Relaxed surfaces of BiSe3Ba4 (Pm-3m)

Miller indices refer to the conventional cell with roughly a = 6.7 Å. A slab's termination, or an adsorbate's site, needn't be the most stable one. Unless it was free, the lattice is the bulk crystal's, which may come from another functional.

A (100) slab (8 Ba, 2 Bi and 6 Se atoms, net moment 1.9 μB), relaxed in r2SCAN+rVV10 with the first 8 atoms held:
16
Lattice="6.7461 0 0 0 6.7461 0 0 0 25.9191" pbc="T T F"
Bi 0 0 11.273
Ba 3.373 0 11.273
Ba 0 3.373 11.273
Se 3.373 3.373 11.273
Ba 0 0 14.646
Se 3.373 0 14.646
Se 0 3.373 14.646
Ba 3.373 3.373 14.646
Ba 0 0 7.78
Se 3.373 0 7.976
Se 0 3.373 7.976
Ba 3.373 3.373 8.081
Ba 3.373 0 17.872
Ba 0 3.373 17.872
Se 3.373 3.373 17.86
Bi 0 0 18.415

A (310) slab (20 Ba, 5 Bi and 15 Se atoms, net moment 4.8 μB), relaxed in r2SCAN+rVV10 with the first 12 atoms held:
40
Lattice="6.7461 0 0 0 21.3329 0 0 0 26.4664" pbc="T T F"
Ba 0 9.6 12.167
Se 3.373 9.6 12.167
Ba 0 20.266 12.167
Se 3.373 20.266 12.167
Se 0 6.4 13.233
Ba 3.373 6.4 13.233
Bi 0 17.066 13.233
Ba 3.373 17.066 13.233
Ba 0 3.2 14.3
Se 3.373 3.2 14.3
Ba 0 13.866 14.3
Se 3.373 13.866 14.3
Ba 0 0.471 7.853
Se 3.373 0.617 8
Bi 0 8.881 8.616
Se 0 18.95 9.123
Ba 3.373 8.399 9.174
Ba 3.373 19.028 9.218
Ba 0 15.805 9.962
Ba 0 5.517 10.147
Se 3.373 5.459 10.097
Se 3.373 15.85 10.125
Ba 3.373 2.117 10.895
Bi 0 2.185 10.885
Se 0 12.718 11.193
Ba 3.373 12.87 11.27
Ba 3.373 10.529 15.265
Se 0 0.006 15.399
Ba 3.373 21.322 15.366
Bi 0 10.785 15.818
Ba 0 7.418 16.337
Se 3.373 7.457 16.256
Se 3.373 18.12 16.341
Ba 0 18.165 16.495
Ba 3.373 15.146 17.229
Se 0 15.112 17.277
Ba 3.373 4.237 17.354
Bi 0 4.383 17.853
Se 3.373 1.196 18.345
Ba 0 1.036 18.406

A (110) slab (12 Ba, 3 Bi and 9 Se atoms, net moment 2.9 μB), relaxed in r2SCAN+rVV10:
24
Lattice="6.7461 0 0 0 9.5404 0 0 0 30.1105" pbc="T T F"
Ba 0 2.001 8.013
Se 3.373 2.166 8.148
Bi 0 4.95 9.885
Ba 3.373 4.556 10.311
Se 0 0.141 10.493
Ba 3.373 0.096 10.534
Se 3.373 7.106 12.63
Ba 0 7.192 12.615
Se 3.373 2.45 12.743
Ba 0 2.574 12.668
Bi 0 0.13 15.055
Se 0 4.886 15.055
Ba 3.373 4.852 15.055
Ba 3.373 9.533 15.055
Se 3.373 2.45 17.368
Ba 0 2.574 17.443
Se 3.373 7.106 17.481
Ba 0 7.192 17.496
Se 0 0.141 19.618
Ba 3.373 0.096 19.577
Ba 3.373 4.556 19.8
Bi 0 4.95 20.225
Se 3.373 2.166 21.963
Ba 0 2.001 22.098
